Relaxed structures: Y3Si5 on Si(110), with segregated Li

The contact is strained to fit the semiconductor's face, in one or more orientations, and the learned potential PET-MAD chose the terminations. DFT then relaxed each cell, with the semiconductor's middle held.

A periodic cell with two interfaces (Li4Si146Y24), relaxed in r2SCAN:
174
Lattice="7.6929 0 0 0 10.8794 0 -1.3172 -3.6576 41.1212" pbc="T T T"
Si 1.923 2.72 0
Si 5.77 2.72 0
Si 0 4.08 0
Si 3.846 4.08 0
Si 1.923 8.159 0
Si 5.77 8.159 0
Si 0 9.519 0
Si 3.846 9.519 0
Si 0 0 1.923
Si 3.846 0 1.923
Si 1.923 1.36 1.923
Si 5.77 1.36 1.923
Si 0 5.44 1.923
Si 3.846 5.44 1.923
Si 1.923 6.8 1.923
Si 5.77 6.8 1.923
Si 1.923 2.72 3.846
Si 5.77 2.72 3.846
Si 0 4.08 3.846
Si 3.846 4.08 3.846
Si 1.923 8.159 3.846
Si 5.77 8.159 3.846
Si 0 9.519 3.846
Si 3.846 9.519 3.846
Si -0.004 -0.009 5.774
Si 3.84 -0.006 5.778
Si 1.921 1.361 5.765
Si 5.765 1.358 5.781
Si -0.006 5.435 5.761
Si 3.844 5.442 5.777
Si 1.917 6.793 5.764
Si 5.765 6.795 5.776
Si 1.942 2.739 7.67
Si 5.756 2.74 7.697
Si 0 4.085 7.682
Si 3.851 4.115 7.728
Si 1.898 8.116 7.709
Si 5.753 8.119 7.73
Si -0.024 9.489 7.685
Si 3.829 9.462 7.676
Si -0.004 0.015 9.555
Si 3.826 -0.048 9.582
Si 5.753 1.333 9.589
Si 1.912 1.362 9.556
Si -0.041 5.434 9.603
Si 3.846 5.415 9.72
Si 1.918 6.766 9.655
Si 5.758 6.825 9.72
Si -0.05 4.075 11.506
Si 1.878 8.26 11.484
Si 1.707 2.557 11.584
Si 5.783 2.651 11.559
Si 3.735 3.939 11.591
Si 5.884 8.264 11.623
Si 3.874 9.543 11.612
Si 0.063 9.783 11.611
Li 3.69 1.262 11.8
Li 0.969 6.059 12.72
Si 5.882 1.199 13.573
Si 3.14 4.932 13.711
Si 3.942 -0.127 13.822
Si 6.471 7.2 13.774
Si 0.728 8.499 13.763
Y 1.049 0.633 13.963
Si 1.257 3.585 14.149
Y 6.16 4.303 14.077
Y 3.577 7.857 14.101
Y 6.177 -1.172 15.697
Y 3.591 2.434 15.704
Si 6.582 1.863 15.795
Si 4.007 5.432 15.846
Y 1.029 6.07 15.865
Si 1.435 9.078 15.881
Si 3.357 -0.483 16.232
Si 5.881 6.813 16.183
Si 0.821 3.184 16.469
Y 0.878 0.516 17.747
Si 5.337 0.983 17.694
Y 6.001 4.158 17.735
Si 2.798 4.586 17.731
Y 3.465 7.769 17.737
Si 0.21 8.221 17.767
Si 3.325 -0.473 19.169
Si 0.733 3.149 19.241
Si 5.904 6.781 19.167
Si 6.525 1.802 19.635
Si 3.995 5.412 19.637
Y 6.171 -1.169 19.726
Y 3.589 2.444 19.714
Y 1.056 6.063 19.742
Si 1.424 9.055 19.663
Y 1.036 0.648 21.401
Y 6.16 4.256 21.41
Y 3.618 7.875 21.377
Si 3.973 -0.009 21.458
Si 1.405 3.604 21.517
Si 6.557 7.234 21.465
Si 5.874 1.335 21.931
Si 3.31 4.954 21.9
Si 0.771 8.598 21.953
Y 6.021 -1.304 23.378
Si 2.769 -0.857 23.362
Y 3.441 2.328 23.389
Si 0.199 2.792 23.438
Y 0.868 5.975 23.385
Si 5.363 6.394 23.381
Si 3.368 4.993 24.674
Si 5.916 1.328 24.879
Si 0.749 8.626 24.941
Si 3.997 0.008 25.255
Si 1.443 3.668 25.33
Si 6.57 7.241 25.269
Y 3.595 7.874 25.263
Y 1.04 0.636 25.43
Y 6.146 4.244 25.418
Y 6.141 -1.219 27.019
Si 3.82 5.386 26.988
Y 1.029 6.103 27.042
Y 3.607 2.435 27.161
Si 6.501 1.675 27.292
Si 1.346 -1.882 27.351
Si 3.291 -0.579 27.367
Si 5.705 6.739 27.41
Si 0.747 3.001 27.552
Li 3.531 7.86 28.409
Li 6.243 3.06 29.313
Si 0.747 -0.82 29.498
Si 6.434 0.465 29.507
Si 2.621 0.699 29.514
Si 4.257 4.352 29.542
Si 6.282 5.738 29.531
Si 4.439 -0.819 29.638
Si 0.641 4.451 29.561
Si 2.501 5.873 29.614
Si 0.613 -2.262 31.4
Si 6.394 7.208 31.403
Si 4.466 -2.32 31.463
Si 6.377 1.747 31.54
Si 0.609 3.131 31.531
Si 2.507 7.228 31.518
Si 2.544 1.812 31.568
Si 4.461 3.155 31.568
Si 0.603 -0.968 33.39
Si 4.44 -0.97 33.41
Si 2.518 0.402 33.436
Si 6.371 0.376 33.445
Si 0.606 4.533 33.425
Si 2.543 5.877 33.439
Si 6.394 5.907 33.394
Si 4.485 4.531 33.454
Si 0.609 -2.296 35.342
Si 2.532 1.779 35.35
Si 6.377 1.782 35.345
Si 0.609 3.146 35.339
Si 6.38 7.229 35.346
Si 4.453 -2.298 35.354
Si 4.458 3.148 35.355
Si 2.53 7.222 35.362
Si 0.606 -0.938 37.275
Si 4.452 -0.938 37.275
Si 2.529 0.422 37.275
Si 6.376 0.422 37.275
Si 0.606 4.502 37.275
Si 4.452 4.502 37.275
Si 2.529 5.862 37.275
Si 6.376 5.862 37.275
Si 0.606 -2.298 39.198
Si 4.453 -2.298 39.198
Si 2.529 1.782 39.198
Si 6.376 1.782 39.198
Si 0.606 3.142 39.198
Si 4.453 3.142 39.198
Si 2.529 7.222 39.198
Si 6.376 7.222 39.198
